Relaxed surfaces of CrRe2P12B6MgLi2 (Cm)

Miller indices refer to the conventional cell with roughly a = 5.5 Å, b = 9.5 Å, c = 12.3 Å, beta = 98.5°. A slab's termination, or an adsorbate's site, needn't be the most stable one. Unless it was free, the lattice is the bulk crystal's, which may come from another functional.

A (001) slab (12 B, 2 Cr, 4 Li, 2 Mg, 24 P and 4 Re atoms), relaxed in r2SCAN with the first 18 atoms held:
48
Lattice="5.5351 0 0 0 9.5869 0 0 0 26.7861" pbc="T T F"
P 0.057 0 11.982
P 2.727 1.546 11.97
P 5.495 3.247 11.97
P 2.825 4.793 11.982
P 5.495 6.339 11.97
P 2.727 8.041 11.97
Cr 1.85 0 13.439
Re 4.599 1.609 13.439
Re 1.831 3.185 13.439
Cr 4.618 4.793 13.439
Re 1.831 6.402 13.439
Re 4.599 7.978 13.439
P 0.056 0 14.878
P 2.729 1.544 14.909
P 5.497 3.249 14.909
P 2.823 4.793 14.878
P 5.497 6.337 14.909
P 2.729 8.043 14.909
Mg 3.662 0 7.682
Li 3.679 3.223 7.686
Li 3.679 6.364 7.686
P 1.85 3.201 9.303
P 4.603 4.793 9.3
P 1.85 6.386 9.303
P 1.831 0 9.354
P 4.6 1.607 9.396
P 4.6 7.979 9.396
B 5.531 0 9.998
B 2.739 1.603 10.03
B 0.014 3.216 9.972
B 2.766 4.793 10.029
B 0.014 6.371 9.972
B 2.739 7.984 10.03
B 2.782 4.793 16.798
B 5.526 0 16.873
B 2.782 1.58 16.851
B 5.506 3.187 16.897
B 5.506 6.4 16.897
B 2.782 8.007 16.851
P 1.837 3.193 17.475
P 4.619 4.793 17.541
P 1.837 6.394 17.475
P 1.822 0 17.568
P 4.617 1.586 17.58
P 4.617 8.001 17.58
Li 2.78 1.576 19.142
Li 2.78 8.011 19.142
Mg 2.778 4.793 19.211

A (010) slab (18 B, 3 Cr, 6 Li, 3 Mg, 36 P and 6 Re atoms), relaxed in r2SCAN:
72
Lattice="5.5351 0 0 1.8331 12.2079 0 0 0 27.324" pbc="T T F"
P 1.803 8.109 7.146
P 5.511 4.151 7.242
P 1.781 1.364 7.323
Li 3.725 6.18 7.277
P 3.637 10.8 7.313
Re 7.267 12.177 7.398
B 1.564 3.232 7.676
B 3.415 8.937 7.673
Mg 1.008 6.092 8.651
P 2.806 4.111 8.843
P 4.646 8.039 8.84
P 4.549 1.487 8.901
B 4.637 3.421 8.882
B 6.481 8.747 8.86
P 6.379 10.669 8.899
Cr 4.694 12.181 8.919
P 1.908 1.451 10.401
P 3.743 10.696 10.395
Re 1.862 12.174 10.437
B 1.85 3.428 10.468
P 5.541 4.089 10.489
Li 3.723 6.151 10.461
P 1.846 8.054 10.46
B 3.694 8.718 10.466
Li 0.934 6.137 12.017
P 4.651 1.409 12.106
B 4.634 3.364 12.077
P 2.797 4.07 12.079
P 4.623 8.07 12.078
B 6.474 8.745 12.069
P 6.483 10.718 12.102
Re 4.584 12.172 12.063
P 1.778 1.436 13.662
B 1.845 3.387 13.662
P 5.54 4.082 13.662
Mg 3.708 6.085 13.662
P 1.86 8.048 13.662
B 3.686 8.783 13.662
P 3.617 10.714 13.662
Cr 1.847 12.166 13.662
P 4.651 1.409 15.218
B 4.634 3.364 15.246
P 2.797 4.07 15.245
P 4.623 8.07 15.246
P 6.483 10.718 15.222
Li 0.934 6.137 15.307
B 6.474 8.745 15.255
Re 4.584 12.172 15.261
P 5.541 4.089 16.835
P 1.908 1.451 16.923
B 1.85 3.428 16.856
Li 3.723 6.151 16.863
P 1.846 8.054 16.864
B 3.694 8.718 16.858
P 3.743 10.696 16.929
Re 1.862 12.174 16.887
P 4.549 1.487 18.423
B 4.637 3.421 18.442
P 6.379 10.669 18.425
Cr 4.694 12.181 18.405
P 2.806 4.111 18.481
P 4.646 8.039 18.484
B 6.481 8.747 18.464
Mg 1.008 6.092 18.673
B 1.564 3.232 19.648
B 3.415 8.937 19.651
Re 7.267 12.177 19.926
P 1.781 1.364 20.001
Li 3.725 6.18 20.047
P 3.637 10.8 20.011
P 5.511 4.151 20.082
P 1.803 8.109 20.178

A (110) slab (18 B, 3 Cr, 6 Li, 3 Mg, 36 P and 6 Re atoms), relaxed in r2SCAN with the first 28 atoms held:
72
Lattice="5.535 0 0 0.9166 12.3107 0 0 0 28.6045" pbc="T T F"
B 2.755 7.708 11.583
P 2.702 9.646 11.837
Cr 0.925 11.105 12.014
P 1.785 0.25 12.214
B 1.84 2.196 12.467
P 5.531 2.882 12.567
Li 1.85 4.77 12.804
P 3.69 6.83 13.085
B 5.535 7.511 13.163
P 5.563 9.459 13.366
Re 3.673 10.897 13.609
P 4.646 0.02 13.74
B 4.619 1.936 14.037
P 2.782 2.648 14.137
Mg 4.613 4.622 14.396
P 0.912 6.625 14.664
B 2.768 7.295 14.759
P 2.792 9.227 15.058
Re 0.925 10.689 15.204
P 2.795 12.142 15.436
B 1.851 1.783 15.642
P 5.531 2.443 15.711
Li 1.843 4.359 15.97
P 3.688 6.389 16.243
B 5.523 7.09 16.337
P 5.47 9.027 16.591
Cr 3.692 10.486 16.767
P 5.469 11.942 16.967
P 4.612 0.789 7.327
P 2.707 3.507 7.646
Cr 3.778 11.753 7.69
B 4.331 2.607 7.98
Li 4.638 5.361 8.093
P 0.871 7.304 8.268
P 2.672 9.996 8.585
B 2.491 8.109 8.765
Re 0.927 11.615 8.861
P 1.825 0.748 9.074
B 1.857 2.665 9.271
P 5.525 3.276 9.346
Mg 1.914 5.268 9.473
P 3.739 7.22 9.898
B 5.552 7.943 9.973
P 5.562 9.886 10.231
Re 3.676 11.323 10.427
P 4.652 0.445 10.693
B 4.602 2.422 10.893
P 2.755 3.095 10.971
Li 4.618 4.981 11.214
P 0.911 7.027 11.477
B 4.601 1.598 17.22
P 2.759 2.279 17.325
Li 4.652 4.14 17.568
P 0.865 6.196 17.84
B 2.718 6.834 17.895
P 2.787 8.791 18.02
Re 0.966 10.304 18.357
P 2.808 11.755 18.53
B 1.875 1.365 18.83
P 5.563 2.038 18.909
Mg 1.926 3.98 19.344
P 3.646 6.043 19.478
B 5.477 6.693 19.527
Re 3.65 9.993 19.794
P 5.565 8.603 19.917
B 4.341 1.052 20.02
P 5.513 11.492 20.204
P 2.717 1.814 20.604
Li 4.618 3.693 20.691
B 2.309 6.744 20.677
P 2.069 8.674 20.932
P 0.825 5.662 20.996

A (130) slab (24 B, 4 Cr, 8 Li, 4 Mg, 48 P and 8 Re atoms), relaxed in r2SCAN with the first 33 atoms held:
96
Lattice="9.5871 0 0 1.5875 12.2422 0 0 0 25.3749" pbc="T T F"
P 6.387 7.53 11.1
P 3.19 7.56 11.11
P 9.576 7.561 11.1
Re 3.178 11.649 11.405
Cr 6.396 11.65 11.405
Re 9.58 11.648 11.424
P 1.613 3.491 11.724
P 4.786 3.52 11.726
P 7.993 3.492 11.705
B 1.591 8.166 12.083
B 4.793 8.174 12.072
B 7.975 8.167 12.071
P 4.843 10.13 12.19
P 7.928 10.117 12.193
P 1.589 10.11 12.282
P 3.254 0.775 12.407
P 6.341 0.806 12.41
P 9.591 0.799 12.503
B 3.207 2.706 12.58
B 6.389 2.761 12.585
B 9.591 2.76 12.595
Li 6.396 5.349 12.786
Li 9.588 5.35 12.779
Mg 3.197 5.407 12.788
P 1.594 7.323 13.86
P 4.782 7.354 13.86
P 7.984 7.353 13.87
Cr 1.602 11.443 14.165
Re 4.787 11.441 14.184
Re 7.972 11.442 14.165
P 3.2 3.285 14.465
P 6.406 3.283 14.484
P 9.58 3.313 14.486
Li 6.361 5.913 7.428
Li 9.641 5.808 7.479
Mg 3.189 5.866 7.724
P 8.019 7.462 8.21
P 1.622 7.728 8.203
P 4.769 7.722 8.202
P 9.629 3.78 8.835
P 6.403 3.926 8.814
P 3.181 3.703 8.856
P 6.524 10.014 8.958
P 9.552 10.067 9.118
Re 7.995 11.791 9.068
B 6.431 8.067 9.187
B 9.569 8.109 9.204
P 4.944 1.319 9.342
P 7.963 1.267 9.348
B 3.196 8.282 9.257
Re 5.154 11.774 9.307
Cr 10.859 11.787 9.284
P 3.173 10.334 9.369
P 1.571 0.981 9.57
B 7.978 3.161 9.734
B 1.591 3.026 9.787
B 4.843 3.214 9.77
Li 1.567 5.513 10.14
Li 4.847 5.578 10.134
Mg 8.025 5.603 10.085
B 3.18 7.977 14.806
B 6.386 7.958 14.812
B 9.587 7.971 14.805
P 3.136 9.931 15.006
P 9.637 9.936 15.003
P 6.379 9.904 15.062
P 8.047 0.544 15.228
P 1.55 0.574 15.232
P 4.795 0.593 15.29
B 8.001 2.498 15.325
B 1.592 2.558 15.338
B 4.799 2.569 15.35
Mg 7.993 5.148 15.694
Li 1.647 5.107 15.803
Li 4.741 5.112 15.775
P 3.188 7.077 16.615
P 6.402 7.087 16.63
P 9.568 7.121 16.629
Cr 6.387 11.232 16.934
Re 3.181 11.219 17.009
Re 9.593 11.217 17.021
B 1.604 7.977 17.193
B 4.787 7.97 17.169
B 7.975 8.019 17.187
P 1.605 3.124 17.288
P 7.997 3.098 17.269
P 4.793 3.164 17.298
B 6.376 2.16 17.648
B 9.603 2.143 17.672
B 3.211 2.152 17.654
P 4.848 9.699 17.795
P 7.92 9.728 17.84
P 1.597 9.673 17.932
P 3.26 0.343 18.023
P 6.338 0.354 18.02
P 9.594 0.35 18.153
